Relaxed point defects in OAgLaS (P4/nmm)

Each is one defect in a periodic cell, named by the atoms that it adds and removes. Nearby atoms may have rearranged, and its site needn't be the most stable one. Unless it was free, the lattice is the bulk crystal's, which may come from another functional.

N in place of one O atom (Ag16La16NO15S16, charge +1), loosely relaxed in r2SCAN+rVV10:
64
Lattice="-8.1058 -8.1058 0 8.1058 -8.1058 0 0 -8.1058 9.0112" pbc="T T T"
O -5.053 -11.123 0.005
O -1.006 -11.138 -0.001
O 1.02 -9.111 0
O 5.07 -9.131 0.019
O -7.005 -9.029 0.002
O -1.011 -7.071 0.045
O 3.052 -7.079 0.001
N -4.709 -6.733 0.007
O -1.117 -3.144 0.002
O -2.995 -9.145 0.065
La 1.08 -15.079 1.207
La 1.015 -11.138 1.225
La 4.981 -11.12 1.244
La 1.046 -7.093 1.241
La 5.088 -7.09 1.238
La 1.017 -3.018 1.19
La -3.023 -11.181 1.252
La -2.916 -7.273 1.505
S -1.021 -17.233 2.708
S -1.065 -5.069 2.744
S -5.092 -13.159 2.762
S -0.993 -13.174 2.753
S 3.037 -13.144 2.814
S -0.957 -9.187 2.839
S -5.055 -9.111 2.775
S 3.042 -9.131 2.76
Ag 0.979 -17.159 4.432
Ag 0.969 -5.035 4.443
Ag -1.026 -15.175 4.473
Ag 3.068 -15.207 4.529
Ag -3.063 -13.154 4.464
Ag 1.04 -13.185 4.514
Ag 5.096 -13.177 4.545
Ag 3.065 -11.161 4.544
Ag -5.086 -11.111 4.484
Ag 7.056 -11.102 4.451
Ag 5.052 -9.091 4.49
Ag -0.977 -7.119 4.535
Ag 3.022 -7.084 4.484
Ag -0.981 -11.206 4.574
Ag -3.012 -9.165 4.563
Ag 1.056 -9.168 4.561
S 0.956 -19.182 6.172
S -3.005 -15.195 6.198
S 5.088 -15.217 6.249
S 1.028 -7.082 6.232
S 1.011 -15.188 6.251
S -3.04 -11.193 6.273
S 1.009 -11.148 6.305
S 5.07 -11.116 6.258
La -5.248 -13.049 7.505
La -1.048 -21.258 7.759
La -4.948 -17.157 7.806
La -1.004 -17.219 7.785
La 3.04 -17.188 7.769
La -0.984 -13.252 7.767
La 3.043 -13.146 7.772
La -0.989 -9.111 7.826
O 0.988 -21.233 8.943
O -0.991 -23.29 9.006
O 3.059 -19.248 8.967
O -3.626 -13.756 9.01
O 1.001 -13.166 8.995
O 5.063 -13.175 9.01

N in place of one O atom (Ag16La16NO15S16, charge +3), loosely relaxed in r2SCAN+rVV10:
64
Lattice="-8.1058 -8.1058 0 8.1058 -8.1058 0 0 -8.1058 9.0112" pbc="T T T"
O -1.008 -15.199 0
O 5.07 -9.124 0.009
O 3.041 -7.096 0.001
O -3.572 -5.593 0.009
O 5.064 -5.069 0
O -1.093 -3.124 0.004
O -3.069 -9.092 0.064
O -1.03 -7.058 0.065
N -4.532 -6.517 0.05
La 0.94 -15.14 1.238
La 1.02 -11.149 1.208
La 5.02 -11.057 1.247
La 1.053 -7.104 1.248
La 5.057 -7.08 1.244
La 1.015 -3.03 1.214
La -3.032 -11.184 1.251
La -2.808 -7.305 1.611
S -1.053 -17.203 2.742
S 3.063 -13.236 2.741
S -5.092 -13.171 2.768
S -1.008 -13.212 2.767
S 3.038 -9.169 2.776
S -5.061 -9.092 2.763
S -1.061 -5.075 2.769
S -0.947 -9.214 2.851
Ag 0.978 -17.145 4.418
Ag -5.092 -11.083 4.446
Ag 7.06 -11.097 4.448
Ag 0.977 -5.022 4.436
Ag -3.025 -17.153 4.529
Ag 3.079 -15.212 4.525
Ag -3.092 -13.163 4.472
Ag 1.093 -13.167 4.469
Ag 3.081 -11.148 4.451
Ag 3.003 -7.093 4.463
Ag -1.033 -15.129 4.561
Ag 5.087 -13.178 4.558
Ag -0.988 -11.229 4.552
Ag -3 -9.167 4.583
Ag 1.031 -9.163 4.594
Ag -0.959 -7.106 4.573
S 0.939 -19.175 6.163
S 0.985 -15.192 6.236
S 5.088 -15.222 6.244
S 5.035 -11.14 6.228
S -3.093 -15.188 6.262
S -3.033 -11.199 6.256
S 1.037 -11.193 6.26
S 1.06 -7.09 6.251
La -5.276 -12.948 7.41
La -1.053 -21.264 7.76
La -5.007 -17.307 7.757
La -1.023 -17.206 7.797
La 3.033 -17.188 7.762
La -0.926 -13.216 7.76
La 3.054 -13.186 7.769
La -1.007 -9.121 7.798
O 1.026 -21.295 8.946
O 3.069 -19.272 8.946
O -1.017 -19.244 9.007
O 1.007 -17.226 9.008
O -7.003 -17.139 9.009
O 1.009 -13.169 9.003
O 3.042 -11.144 9.005

N in place of one O atom (Ag16La16NO15S16, charge +2, atomic moments summing to 0.7 μB), loosely relaxed in r2SCAN+rVV10:
64
Lattice="-8.1058 -8.1058 0 8.1058 -8.1058 0 0 -8.1058 9.0112" pbc="T T T"
O -0.992 -15.189 0.003
O -3.036 -13.168 -0.001
O -1.004 -11.135 0.001
O 1.023 -9.109 0.002
O 5.074 -9.123 0.018
O 3.053 -7.08 0.001
N -4.62 -6.638 0.007
O -1.111 -3.137 0.002
O -3.031 -9.101 0.067
O -1.024 -7.056 0.063
La 0.99 -15.116 1.231
La 1.028 -11.145 1.221
La 5.075 -7.078 1.249
La 1.015 -3.023 1.207
La -3.023 -11.175 1.254
La 5.002 -11.072 1.265
La 1.058 -7.092 1.25
La -2.847 -7.291 1.576
S -1.017 -17.21 2.714
S -1.066 -5.061 2.746
S -0.992 -13.175 2.753
S 3.058 -13.177 2.791
S -5.092 -13.145 2.759
S -0.947 -9.192 2.845
S -5.055 -9.093 2.767
S 3.047 -9.132 2.758
Ag 0.967 -17.117 4.442
Ag 0.951 -5.009 4.427
Ag -3.07 -17.163 4.505
Ag 3.102 -15.22 4.539
Ag -1.054 -15.137 4.508
Ag 1.074 -13.205 4.497
Ag -3.093 -13.13 4.461
Ag 3.095 -11.183 4.511
Ag -5.107 -11.071 4.463
Ag 7.043 -11.067 4.456
Ag 2.995 -7.063 4.471
Ag 5.128 -13.188 4.552
Ag -0.958 -11.235 4.569
Ag -2.985 -9.185 4.578
Ag 1.079 -9.188 4.556
Ag -0.943 -7.134 4.557
S 0.954 -19.172 6.168
S -3.041 -15.178 6.219
S 1.044 -7.077 6.24
S 1.009 -15.183 6.256
S 5.099 -15.218 6.253
S -3.031 -11.195 6.271
S 1.03 -11.148 6.298
S 5.07 -11.115 6.256
La -5.266 -12.978 7.437
La -1.043 -21.256 7.759
La -4.983 -17.245 7.776
La -1.01 -17.205 7.793
La 3.043 -17.18 7.764
La -0.938 -13.236 7.753
La 3.055 -13.163 7.763
La -0.998 -9.118 7.803
O 1.028 -21.267 8.945
O 3.078 -19.265 8.953
O -5.055 -19.228 9.005
O -6.999 -17.13 9.01
O -3.64 -13.783 9.007
O 1.011 -13.163 8.998
